Relaxed structures from a DFT study of the reaction O-H* + SiMe3(NMe2) → O-SiMe3* + HNMe2 (first ligand exchange) on hydroxylated monoclinic HfO2(-111), with 2.3 terminal OH and 2.3 bridging OH per nm²

They can include metastable forms and reference structures, such as a clean host or a free molecule. Learned potentials proposed many of the starting structures, and made any amorphous part.

A slab (C5H27Hf36NO78Si), relaxed in r2SCAN+rVV10 with the first 45 atoms held:
148
Lattice="11.8704 0 0 -4.9449 11.0328 0 0 0 30" pbc="T T F"
H 5.751 0.775 6.004
H 0.148 4.439 6
H 6.411 8.122 6.001
O 6.536 0.742 6.556
O 0.933 4.409 6.553
O 7.196 8.091 6.554
H 7.313 2.317 6.789
H 1.708 5.995 6.787
H -3.897 9.674 6.787
O 7.827 3.063 7.194
O 2.221 6.74 7.193
O -3.384 10.418 7.194
O 10.59 0.437 7.717
O 4.985 4.115 7.717
O -0.62 7.793 7.717
O 4.18 0.523 7.891
O -1.425 4.201 7.891
O 4.84 7.878 7.891
O 1.743 1.992 8.309
Hf 9.5 2.307 8.263
O 8.008 5.67 8.308
Hf 3.895 5.984 8.263
O 2.403 9.348 8.307
Hf -1.71 9.662 8.263
Hf 6.26 0.164 8.485
O 8.253 0.694 8.528
Hf 3.756 2.563 8.468
Hf 0.655 3.841 8.484
O 2.648 4.372 8.528
Hf -1.849 6.241 8.467
Hf 6.92 7.519 8.484
O -2.957 8.05 8.527
Hf 4.416 9.918 8.467
Hf 0.508 0.409 8.787
Hf 6.774 4.087 8.787
Hf 1.168 7.764 8.787
O 5.817 2.115 9.188
O 0.213 5.793 9.187
O 6.478 9.47 9.187
O -0.555 2.245 9.378
O 5.71 5.923 9.378
O 0.105 9.6 9.378
O 8.502 3.201 9.729
O 2.897 6.879 9.728
O -2.708 10.556 9.728
O 3.698 2.764 10.434
O -1.904 6.443 10.434
O 4.359 10.116 10.433
O 6.613 0.146 10.784
O 1.009 3.829 10.789
O 7.271 7.505 10.795
O 0.204 0.296 10.936
O 6.469 3.982 10.945
O 0.866 7.652 10.938
Hf 5.493 1.979 11.294
Hf -0.113 5.656 11.294
Hf 6.154 9.329 11.291
Hf -0.268 2.275 11.541
Hf 0.39 9.63 11.539
O 4.224 0.412 11.613
O -1.38 4.092 11.617
Hf 5.991 5.962 11.597
O 4.884 7.767 11.614
O 9.625 1.68 11.67
Hf 8.509 3.498 11.747
O 4.019 5.356 11.688
O -1.588 9.037 11.672
Hf 2.918 7.171 11.757
Hf -2.699 10.85 11.75
Hf 8.361 0.121 11.976
Hf 2.757 3.788 11.981
Hf -2.85 7.475 11.982
O 1.768 1.789 12.349
O 8.036 5.477 12.35
O 2.43 9.144 12.349
O 7.235 1.954 12.495
O 1.636 5.632 12.515
O -3.98 9.307 12.515
O 4.549 2.998 12.845
O -1.048 6.689 12.841
O 5.217 10.354 12.843
O -0.285 2.521 13.57
O 5.974 6.227 13.634
O 0.378 9.888 13.57
O 8.802 3.517 13.912
O -2.405 10.876 13.921
O 3.216 7.21 13.955
O 2.419 3.643 14.07
O -3.17 7.34 14.077
O 3.077 11.028 14.059
Hf 1.466 1.678 14.51
Hf 7.726 5.36 14.488
Hf 2.126 9.033 14.487
O 5.595 1.387 14.743
O -0.009 5.063 14.721
Hf 7.588 1.926 14.792
Hf 4.488 3.205 14.807
Hf 1.988 5.596 14.769
Hf -1.108 6.88 14.803
Hf -3.616 9.277 14.799
Hf 5.158 10.58 14.796
O 6.256 8.75 14.85
O 0.249 0.088 15.006
Hf -1.261 3.465 15.026
O 6.506 3.767 14.995
O 0.909 7.436 15.025
Hf -0.598 10.82 15.032
Hf 4.98 7.164 15.221
O 9.656 1.564 15.408
O 4.039 5.222 15.395
O -1.527 8.921 15.396
O 3.899 9.078 15.53
O 3.259 1.661 15.577
O -2.334 5.337 15.566
O 0.398 2.694 16.087
O 6.788 6.368 16.092
O 1.083 10.066 16.1
H 0.923 3.468 16.459
H 7.318 7.111 16.477
H 1.598 10.822 16.486
O 7.31 1.348 16.733
O 1.694 4.874 16.685
O -3.783 8.672 16.749
H 2.531 4.689 17.118
H 8.122 1.305 17.245
H 5.747 4.156 17.195
H -2.928 8.614 17.183
H 2.734 8.173 17.357
N 4.65 7.338 17.714
H 4.624 9.445 17.726
H 6.263 8.745 17.791
H 2.692 6.479 17.867
H 4.145 3.985 17.979
C 3.195 7.432 18.012
C 5.183 4.295 18.118
C 5.236 8.643 18.14
H 7.843 5.937 18.309
Si 5.395 6.032 18.764
H 5.61 3.622 18.869
H 3.028 7.761 19.042
C 7.207 6.331 19.102
H 7.456 7.382 19.248
H 5.213 8.744 19.233
H 7.457 5.803 20.027
H 3.472 5.801 20.366
C 4.517 6.109 20.423
H 4.553 7.096 20.888
H 5.024 5.417 21.101

A slab (C5H27Hf36NO78Si), relaxed in r2SCAN+rVV10 with the first 45 atoms held:
148
Lattice="11.8704 0 0 -4.9449 11.0328 0 0 0 30" pbc="T T F"
H 5.751 0.775 6.004
H 0.148 4.439 6
H 6.411 8.122 6.001
O 6.536 0.742 6.556
O 0.933 4.409 6.553
O 7.196 8.091 6.554
H 7.313 2.317 6.789
H 1.708 5.995 6.787
H -3.897 9.674 6.787
O 7.827 3.063 7.194
O 2.221 6.74 7.193
O -3.384 10.418 7.194
O 10.59 0.437 7.717
O 4.985 4.115 7.717
O -0.62 7.793 7.717
O 4.18 0.523 7.891
O -1.425 4.201 7.891
O 4.84 7.878 7.891
O 1.743 1.992 8.309
Hf 9.5 2.307 8.263
O 8.008 5.67 8.308
Hf 3.895 5.984 8.263
O 2.403 9.348 8.307
Hf -1.71 9.662 8.263
Hf 6.26 0.164 8.485
O 8.253 0.694 8.528
Hf 3.756 2.563 8.468
Hf 0.655 3.841 8.484
O 2.648 4.372 8.528
Hf -1.849 6.241 8.467
Hf 6.92 7.519 8.484
O -2.957 8.05 8.527
Hf 4.416 9.918 8.467
Hf 0.508 0.409 8.787
Hf 6.774 4.087 8.787
Hf 1.168 7.764 8.787
O 5.817 2.115 9.188
O 0.213 5.793 9.187
O 6.478 9.47 9.187
O -0.555 2.245 9.378
O 5.71 5.923 9.378
O 0.105 9.6 9.378
O 8.502 3.201 9.729
O 2.897 6.879 9.728
O -2.708 10.556 9.728
O 3.698 2.765 10.434
O -1.904 6.443 10.434
O 4.359 10.116 10.433
O 6.613 0.146 10.784
O 1.009 3.829 10.789
O 7.271 7.505 10.795
O 0.204 0.296 10.937
O 6.469 3.983 10.946
O 0.866 7.652 10.939
Hf 5.493 1.979 11.294
Hf -0.113 5.656 11.294
Hf 6.154 9.329 11.291
Hf -0.269 2.276 11.542
Hf 0.39 9.63 11.539
O 4.224 0.413 11.614
O -1.379 4.092 11.617
Hf 5.991 5.962 11.597
O 4.884 7.768 11.615
O 9.625 1.681 11.671
Hf 8.509 3.498 11.747
O 4.019 5.356 11.689
O -1.588 9.038 11.673
Hf 2.918 7.171 11.757
Hf -2.699 10.851 11.751
Hf 8.361 0.121 11.976
Hf 2.757 3.788 11.981
Hf -2.85 7.475 11.982
O 1.768 1.789 12.35
O 2.43 9.144 12.349
O 8.037 5.477 12.35
O 7.235 1.955 12.494
O 1.636 5.632 12.515
O -3.979 9.307 12.515
O 4.549 2.999 12.845
O -1.048 6.69 12.841
O 5.217 10.354 12.843
O -0.284 2.521 13.57
O 5.975 6.228 13.633
O 0.378 9.888 13.57
O 8.802 3.517 13.913
O -2.405 10.877 13.921
O 3.216 7.21 13.955
O 2.42 3.644 14.07
O -3.17 7.341 14.077
O 3.078 11.028 14.059
Hf 1.466 1.678 14.511
Hf 7.726 5.361 14.488
Hf 2.126 9.033 14.487
O 5.596 1.387 14.744
O -0.009 5.063 14.723
Hf 7.589 1.926 14.793
Hf 4.49 3.206 14.808
Hf 1.989 5.596 14.77
Hf -1.107 6.88 14.803
O 6.256 8.75 14.849
Hf -3.615 9.277 14.798
Hf 5.158 10.579 14.796
O 0.249 0.088 15.006
Hf -1.261 3.465 15.027
O 6.507 3.767 14.997
O 0.909 7.436 15.025
Hf -0.598 10.82 15.033
Hf 4.98 7.164 15.221
O 9.657 1.565 15.408
O 4.039 5.223 15.399
O -1.527 8.921 15.396
O 3.899 9.077 15.529
O 3.259 1.661 15.577
O -2.334 5.337 15.566
O 0.399 2.695 16.087
O 6.789 6.37 16.09
O 1.083 10.066 16.099
H 0.924 3.468 16.46
H 7.317 7.115 16.473
H 1.598 10.822 16.485
O 7.31 1.346 16.733
O 1.695 4.874 16.686
O -3.785 8.671 16.748
H 2.532 4.69 17.12
H 8.122 1.301 17.246
H 5.756 4.172 17.201
H -2.932 8.613 17.187
H 2.732 8.168 17.353
N 4.652 7.346 17.717
H 4.623 9.453 17.716
H 6.262 8.755 17.798
H 2.7 6.477 17.872
H 4.157 3.999 17.988
C 3.196 7.434 18.012
C 5.195 4.31 18.125
C 5.233 8.655 18.14
H 7.853 6.041 18.302
Si 5.399 6.046 18.772
H 5.623 3.637 18.875
H 3.026 7.768 19.041
C 7.208 6.356 19.12
H 5.201 8.762 19.232
H 7.431 7.397 19.355
H 7.468 5.76 20
H 3.477 5.806 20.374
C 4.52 6.121 20.429
H 4.548 7.11 20.892
H 5.032 5.435 21.108

A slab (C5H27Hf36NO78Si), relaxed in r2SCAN+rVV10 with the first 45 atoms held:
148
Lattice="11.8704 0 0 -4.9449 11.0328 0 0 0 30" pbc="T T F"
H 5.751 0.775 6.004
H 0.148 4.439 6
H 6.411 8.122 6.001
O 6.536 0.742 6.556
O 0.933 4.409 6.553
O 7.196 8.091 6.554
H 7.313 2.317 6.789
H 1.708 5.995 6.787
H -3.897 9.674 6.787
O 7.827 3.063 7.194
O 2.221 6.74 7.193
O -3.384 10.418 7.194
O 10.59 0.437 7.717
O 4.985 4.115 7.717
O -0.62 7.793 7.717
O 4.18 0.523 7.891
O -1.425 4.201 7.891
O 4.84 7.878 7.891
O 1.743 1.992 8.309
Hf 9.5 2.307 8.263
O 8.008 5.67 8.308
Hf 3.895 5.984 8.263
O 2.403 9.348 8.307
Hf -1.71 9.662 8.263
Hf 6.26 0.164 8.485
O 8.253 0.694 8.528
Hf 3.756 2.563 8.468
Hf 0.655 3.841 8.484
O 2.648 4.372 8.528
Hf -1.849 6.241 8.467
Hf 6.92 7.519 8.484
O -2.957 8.05 8.527
Hf 4.416 9.918 8.467
Hf 0.508 0.409 8.787
Hf 6.774 4.087 8.787
Hf 1.168 7.764 8.787
O 5.817 2.115 9.188
O 0.213 5.793 9.187
O 6.478 9.47 9.187
O -0.555 2.245 9.378
O 5.71 5.923 9.378
O 0.105 9.6 9.378
O 8.502 3.201 9.729
O 2.897 6.879 9.728
O -2.708 10.556 9.728
O 3.698 2.766 10.435
O -1.907 6.444 10.435
O 4.36 10.12 10.435
O 6.613 0.15 10.787
O 1.007 3.825 10.788
O 7.275 7.502 10.788
O 0.206 0.299 10.938
O 6.47 3.975 10.938
O 0.865 7.656 10.94
Hf 5.49 1.977 11.296
Hf -0.116 5.656 11.298
Hf 6.154 9.331 11.297
Hf -0.268 2.276 11.546
Hf 5.998 5.953 11.545
O 4.223 0.414 11.613
O -1.381 4.09 11.621
O 4.887 7.768 11.62
Hf 0.391 9.634 11.554
O 9.624 1.682 11.674
O 4.019 5.358 11.674
Hf 2.906 7.172 11.75
O -1.582 9.036 11.685
Hf 8.51 3.495 11.752
Hf -2.697 10.85 11.754
Hf 8.362 0.12 11.984
Hf 2.755 3.797 11.985
Hf -2.847 7.471 11.99
O 1.768 1.794 12.357
O 8.034 5.468 12.355
O 2.432 9.15 12.353
O 7.233 1.95 12.508
O 1.63 5.63 12.503
O -3.969 9.306 12.504
O 4.551 3.005 12.848
O 5.216 10.37 12.843
O -1.057 6.677 12.852
O -0.282 2.529 13.58
O 5.98 6.198 13.576
O 0.389 9.917 13.584
O 8.8 3.518 13.922
O 3.203 7.199 13.918
O -2.404 10.891 13.932
O 2.419 3.664 14.08
O -3.188 7.323 14.083
O 3.092 11.015 14.081
Hf 1.47 1.681 14.512
Hf 7.731 5.355 14.514
Hf 2.135 9.036 14.501
O 6.251 8.744 14.72
O 5.594 1.392 14.765
Hf 7.589 1.923 14.806
Hf 4.493 3.216 14.81
O -0.011 5.067 14.757
Hf 1.983 5.607 14.8
Hf -1.116 6.888 14.821
Hf -3.618 9.271 14.807
Hf 5.159 10.563 14.807
O 0.247 0.088 15.025
Hf -1.263 3.463 15.037
O 6.508 3.768 15.017
Hf 5.008 7.143 15.033
O 0.905 7.452 14.983
Hf -0.607 10.827 15.064
O 9.663 1.568 15.415
O 4.052 5.244 15.412
O -1.533 8.913 15.356
O 3.258 1.687 15.566
O -2.352 5.327 15.58
O 3.927 9.019 15.573
O 0.417 2.714 16.107
O 6.68 6.396 16.098
O 1.112 10.053 16.096
H 0.932 3.466 16.5
H 7.2 7.173 16.465
H 1.627 10.811 16.487
O 7.316 1.315 16.738
O 1.701 5.042 16.742
O 7.989 8.63 16.701
H -3.091 8.418 17.246
H 8.124 1.266 17.256
H 2.512 4.987 17.256
H -0.765 6.505 17.329
H -2.208 10.762 17.446
H -0.048 8.136 17.511
H -0.447 10.456 17.721
C -0.595 7.345 18.026
C -1.408 10.69 18.19
H 9.064 5.964 18.298
N -1.868 7.822 18.545
H 3.631 0.636 18.666
H 0.056 6.915 18.802
C -2.662 6.716 19.08
H 7.575 9.559 19.301
H 8.224 7.069 19.386
Si -1.844 9.346 19.42
H -2.18 6.225 19.939
C -3.552 9.654 20.095
H 0.442 9.199 20.385
H -3.612 10.671 20.491
C -0.567 9.322 20.785
H -3.816 8.971 20.904
H -0.582 10.255 21.355
H -0.75 8.505 21.487

A slab (C5H27Hf36NO78Si), relaxed in r2SCAN+rVV10 with the first 45 atoms held:
148
Lattice="11.8704 0 0 -4.9449 11.0328 0 0 0 30" pbc="T T F"
H 5.751 0.775 6.004
H 0.148 4.439 6
H 6.411 8.122 6.001
O 6.536 0.742 6.556
O 0.933 4.409 6.553
O 7.196 8.091 6.554
H 7.313 2.317 6.789
H 1.708 5.995 6.787
H -3.897 9.674 6.787
O 7.827 3.063 7.194
O 2.221 6.74 7.193
O -3.384 10.418 7.194
O 10.59 0.437 7.717
O 4.985 4.115 7.717
O -0.62 7.793 7.717
O 4.18 0.523 7.891
O -1.425 4.201 7.891
O 4.84 7.878 7.891
O 1.743 1.992 8.309
Hf 9.5 2.307 8.263
O 8.008 5.67 8.308
Hf 3.895 5.984 8.263
O 2.403 9.348 8.307
Hf -1.71 9.662 8.263
Hf 6.26 0.164 8.485
O 8.253 0.694 8.528
Hf 3.756 2.563 8.468
Hf 0.655 3.841 8.484
O 2.648 4.372 8.528
Hf -1.849 6.241 8.467
Hf 6.92 7.519 8.484
O -2.957 8.05 8.527
Hf 4.416 9.918 8.467
Hf 0.508 0.409 8.787
Hf 6.774 4.087 8.787
Hf 1.168 7.764 8.787
O 5.817 2.116 9.188
O 0.213 5.793 9.187
O 6.478 9.47 9.187
O -0.556 2.245 9.378
O 5.71 5.923 9.378
O 0.104 9.6 9.378
O 8.502 3.201 9.728
O 2.897 6.879 9.728
O -2.708 10.556 9.728
O 3.697 2.764 10.434
O -1.904 6.443 10.434
O 4.359 10.116 10.433
O 6.613 0.146 10.784
O 1.009 3.829 10.788
O 7.271 7.505 10.795
O 0.204 0.296 10.936
O 6.469 3.982 10.945
O 0.866 7.652 10.939
Hf 5.493 1.979 11.294
Hf -0.113 5.656 11.294
Hf 6.154 9.329 11.291
Hf -0.269 2.275 11.542
Hf 0.39 9.63 11.539
O 4.224 0.412 11.614
O -1.38 4.092 11.617
Hf 5.991 5.962 11.597
O 4.884 7.767 11.616
O 9.625 1.68 11.671
Hf 8.509 3.498 11.747
O 4.019 5.356 11.688
O -1.588 9.037 11.672
Hf 2.918 7.171 11.757
Hf -2.699 10.85 11.75
Hf 8.361 0.121 11.976
Hf 2.757 3.788 11.981
Hf -2.85 7.475 11.982
O 1.768 1.789 12.349
O 8.036 5.477 12.35
O 2.43 9.144 12.349
O 7.235 1.954 12.494
O 1.636 5.632 12.515
O -3.98 9.307 12.515
O 4.549 2.998 12.845
O -1.048 6.689 12.841
O 5.217 10.353 12.843
O -0.285 2.52 13.569
O 5.975 6.228 13.633
O 0.378 9.887 13.57
O 8.803 3.517 13.912
O -2.405 10.876 13.921
O 3.215 7.211 13.955
O 2.419 3.643 14.07
O -3.17 7.34 14.077
O 3.077 11.028 14.059
Hf 1.465 1.678 14.51
Hf 7.726 5.361 14.488
Hf 2.126 9.033 14.487
O 5.595 1.387 14.742
O -0.01 5.063 14.722
Hf 7.588 1.926 14.792
Hf 4.489 3.205 14.807
Hf 1.988 5.596 14.769
Hf -1.108 6.88 14.803
O 6.256 8.75 14.85
Hf -3.616 9.277 14.799
Hf 5.158 10.58 14.796
O 0.249 0.088 15.006
Hf -1.261 3.465 15.026
O 6.506 3.767 14.995
O 0.909 7.436 15.025
Hf -0.599 10.82 15.032
Hf 4.979 7.164 15.221
O 9.656 1.564 15.408
O 4.038 5.222 15.395
O -1.527 8.921 15.396
O 3.899 9.078 15.53
O 3.258 1.661 15.577
O -2.334 5.337 15.566
O 0.398 2.694 16.087
O 6.788 6.368 16.091
O 1.083 10.066 16.099
H 0.923 3.468 16.458
H 7.318 7.111 16.476
H 1.598 10.822 16.485
O 7.31 1.348 16.733
O 1.692 4.874 16.684
O -3.784 8.67 16.749
H 2.527 4.69 17.122
H 8.121 1.306 17.246
H 5.75 4.152 17.191
H -2.929 8.613 17.185
H 2.738 8.19 17.362
N 4.645 7.335 17.713
H 4.633 9.442 17.725
H 2.68 6.49 17.85
H 6.267 8.732 17.8
H 4.143 3.976 17.964
C 3.19 7.437 18.008
C 5.179 4.289 18.11
C 5.238 8.636 18.143
H 7.836 5.964 18.309
Si 5.384 6.024 18.762
H 5.602 3.615 18.863
H 3.023 7.753 19.042
C 7.194 6.322 19.112
H 5.208 8.737 19.236
H 7.434 7.369 19.302
H 7.444 5.761 20.018
H 3.453 5.785 20.353
C 4.498 6.093 20.416
H 4.529 7.079 20.886
H 5.002 5.399 21.094

A slab (C3H20Hf36O78Si), relaxed in r2SCAN+rVV10 with the first 45 atoms held:
138
Lattice="11.8704 0 0 -4.9449 11.0328 0 0 0 30" pbc="T T F"
H 5.751 0.775 6.004
H 0.148 4.439 6
H 6.411 8.122 6.001
O 6.536 0.742 6.556
O 0.933 4.409 6.553
O 7.196 8.091 6.554
H 7.313 2.317 6.789
H 1.708 5.995 6.787
H -3.897 9.674 6.787
O 7.827 3.063 7.194
O 2.221 6.74 7.193
O -3.384 10.418 7.194
O 10.59 0.437 7.717
O 4.985 4.115 7.717
O -0.62 7.793 7.717
O 4.18 0.523 7.891
O -1.425 4.201 7.891
O 4.84 7.878 7.891
O 1.743 1.992 8.309
Hf 9.5 2.307 8.263
O 8.008 5.67 8.308
Hf 3.895 5.984 8.263
O 2.403 9.348 8.307
Hf -1.71 9.662 8.263
Hf 6.26 0.164 8.485
O 8.253 0.694 8.528
Hf 3.756 2.563 8.468
Hf 0.655 3.841 8.484
O 2.648 4.372 8.528
Hf -1.849 6.241 8.467
Hf 6.92 7.519 8.484
O -2.957 8.05 8.527
Hf 4.416 9.918 8.467
Hf 0.508 0.409 8.787
Hf 6.774 4.087 8.787
Hf 1.168 7.764 8.787
O 5.817 2.115 9.188
O 0.213 5.793 9.187
O 6.478 9.47 9.187
O -0.555 2.245 9.378
O 5.71 5.923 9.378
O 0.105 9.6 9.378
O 8.502 3.201 9.729
O 2.897 6.879 9.728
O -2.708 10.556 9.728
O 3.7 2.767 10.435
O -1.906 6.449 10.435
O 4.358 10.119 10.436
O 6.615 0.148 10.787
O 1.008 3.827 10.786
O 7.273 7.503 10.79
O 0.205 0.3 10.939
O 6.472 3.977 10.939
O 0.865 7.654 10.939
Hf 5.492 1.976 11.297
Hf -0.116 5.655 11.297
Hf 6.149 9.333 11.301
Hf -0.268 2.277 11.545
Hf 5.998 5.953 11.547
Hf 0.394 9.633 11.548
O 4.225 0.414 11.615
O -1.382 4.091 11.614
O 4.887 7.767 11.627
O 9.626 1.682 11.677
O 4.02 5.359 11.674
O -1.582 9.036 11.683
Hf 8.511 3.493 11.751
Hf 2.905 7.172 11.751
Hf -2.698 10.85 11.751
Hf 8.362 0.117 11.991
Hf 2.756 3.797 11.984
Hf -2.85 7.474 11.991
O 1.773 1.795 12.352
O 8.039 5.471 12.357
O 2.431 9.146 12.358
O 7.237 1.949 12.508
O 1.63 5.628 12.503
O -3.97 9.307 12.502
O 4.554 3.007 12.849
O 5.209 10.368 12.849
O -1.061 6.679 12.852
O -0.272 2.547 13.573
O 5.985 6.189 13.58
O 0.392 9.908 13.576
O 8.802 3.526 13.92
O 3.196 7.196 13.919
O -2.408 10.886 13.924
O 2.427 3.66 14.082
O -3.195 7.33 14.099
O 3.088 11.01 14.09
Hf 1.473 1.684 14.502
Hf 7.742 5.35 14.509
Hf 2.126 9.033 14.514
O -0.006 5.066 14.749
O 6.244 8.739 14.705
O 5.598 1.393 14.754
Hf 7.593 1.923 14.81
Hf 4.499 3.211 14.813
Hf 1.986 5.6 14.808
Hf -1.112 6.888 14.816
Hf -3.614 9.285 14.801
Hf 5.152 10.561 14.82
O 0.241 0.098 14.975
Hf -1.258 3.468 15.035
O 6.513 3.77 15.022
Hf 5.002 7.146 15.021
O 0.904 7.447 15.005
Hf -0.599 10.819 15.043
O 9.668 1.573 15.393
O 4.06 5.245 15.41
O -1.532 8.912 15.352
O 3.263 1.668 15.571
O -2.343 5.334 15.577
O 3.917 9.004 15.574
O 0.415 2.7 16.105
O 6.685 6.399 16.11
O 1.076 10.063 16.104
H 0.931 3.45 16.504
H 7.204 7.121 16.519
H 1.596 10.812 16.503
O 7.328 1.31 16.733
O 1.703 4.999 16.733
O -3.892 8.892 16.745
H 8.125 1.248 17.266
H 2.493 4.957 17.278
H 11.06 0.385 17.361
H 5.222 9.882 17.647
H 2.106 0.634 17.782
C 6.013 10.547 18.018
Si -4.218 9.638 18.164
H -1.884 10.366 18.52
C -2.858 10.866 18.527
H 5.667 10.926 18.985
H 6.75 7.62 19.288
H 1.967 0.307 19.505
C 7.541 8.343 19.501
H -3.391 7.789 19.581
H 7.331 8.787 20.477

A slab (C3H20Hf36O78Si), relaxed in r2SCAN+rVV10 with the first 45 atoms held:
138
Lattice="11.8704 0 0 -4.9449 11.0328 0 0 0 30" pbc="T T F"
H 5.751 0.775 6.004
H 0.148 4.439 6
H 6.411 8.122 6.001
O 6.536 0.742 6.556
O 0.933 4.409 6.553
O 7.196 8.091 6.554
H 7.313 2.317 6.789
H 1.708 5.995 6.787
H -3.897 9.674 6.787
O 7.827 3.063 7.194
O 2.221 6.74 7.193
O -3.384 10.418 7.194
O 10.59 0.437 7.717
O 4.985 4.115 7.717
O -0.62 7.793 7.717
O 4.18 0.523 7.891
O -1.425 4.201 7.891
O 4.84 7.878 7.891
O 1.743 1.992 8.309
Hf 9.5 2.307 8.263
O 8.008 5.67 8.308
Hf 3.895 5.984 8.263
O 2.403 9.348 8.307
Hf -1.71 9.662 8.263
Hf 6.26 0.164 8.485
O 8.253 0.694 8.528
Hf 3.756 2.563 8.468
Hf 0.655 3.841 8.484
O 2.648 4.372 8.528
Hf -1.849 6.241 8.467
Hf 6.92 7.519 8.484
O -2.957 8.05 8.527
Hf 4.416 9.918 8.467
Hf 0.508 0.409 8.787
Hf 6.774 4.087 8.787
Hf 1.168 7.764 8.787
O 5.817 2.115 9.188
O 0.213 5.793 9.187
O 6.478 9.47 9.187
O -0.555 2.245 9.378
O 5.71 5.923 9.378
O 0.105 9.6 9.378
O 8.502 3.201 9.729
O 2.897 6.879 9.728
O -2.708 10.556 9.728
O 3.699 2.768 10.434
O -1.906 6.448 10.437
O 4.36 10.119 10.436
O 6.614 0.147 10.786
O 1.006 3.827 10.787
O 7.276 7.503 10.791
O 0.206 0.298 10.939
O 6.47 3.976 10.938
O 0.865 7.656 10.94
Hf 5.49 1.977 11.296
Hf -0.116 5.656 11.298
Hf 6.153 9.332 11.297
Hf -0.268 2.276 11.544
Hf 5.998 5.954 11.546
O 4.223 0.414 11.613
O -1.381 4.089 11.619
O 4.887 7.768 11.621
Hf 0.393 9.634 11.551
O 9.625 1.679 11.674
O 4.02 5.361 11.675
O -1.583 9.037 11.687
Hf 8.511 3.49 11.751
Hf 2.906 7.173 11.751
Hf -2.697 10.851 11.752
Hf 8.36 0.117 11.986
Hf 2.755 3.799 11.984
Hf -2.847 7.472 11.995
O 1.769 1.797 12.352
O 8.036 5.467 12.356
O 2.433 9.148 12.356
O 7.234 1.947 12.503
O 1.63 5.632 12.502
O -3.97 9.305 12.51
O 4.551 3.009 12.846
O 5.215 10.363 12.848
O -1.06 6.676 12.856
O -0.282 2.528 13.577
O 5.983 6.204 13.578
O 0.401 9.924 13.576
O 8.8 3.511 13.917
O 3.199 7.202 13.923
O -2.414 10.895 13.927
O 2.423 3.665 14.079
O -3.194 7.323 14.096
O 3.091 11.014 14.085
Hf 1.47 1.686 14.509
Hf 7.737 5.347 14.505
Hf 2.129 9.038 14.511
O 5.596 1.396 14.748
O -0.008 5.062 14.75
O 6.259 8.742 14.744
Hf 7.589 1.922 14.808
Hf 4.494 3.219 14.808
Hf 1.982 5.605 14.808
Hf -1.115 6.88 14.823
Hf -3.611 9.282 14.803
Hf 5.158 10.564 14.811
O 0.246 0.091 15.019
Hf -1.261 3.459 15.039
O 6.509 3.771 15.013
Hf 5.003 7.145 15.031
O 0.903 7.449 15.002
Hf -0.601 10.832 15.046
O -1.519 8.918 15.307
O 9.665 1.564 15.414
O 4.059 5.249 15.41
O 3.262 1.684 15.562
O -2.35 5.314 15.565
O 3.925 9.019 15.574
O 0.419 2.71 16.104
O 6.685 6.39 16.107
O 1.084 10.063 16.101
H 0.933 3.463 16.501
H 7.205 7.132 16.491
H 1.597 10.813 16.506
O 7.308 1.328 16.736
O 1.701 5.012 16.735
O -3.788 8.737 16.741
H 8.1 1.286 17.278
H 2.491 4.971 17.28
H -0.709 7.63 17.498
H 2.485 0.224 17.653
H -0.912 10.348 17.681
H -2.036 6.462 17.784
C -1.589 7.405 18.113
Si -2.834 8.81 18.077
C -1.907 10.446 18.137
H -1.211 7.24 19.126
H -1.722 10.768 19.165
H 7.353 7.728 19.528
C 7.913 8.667 19.559
H 7.187 9.484 19.578
H -3.401 8.691 20.499
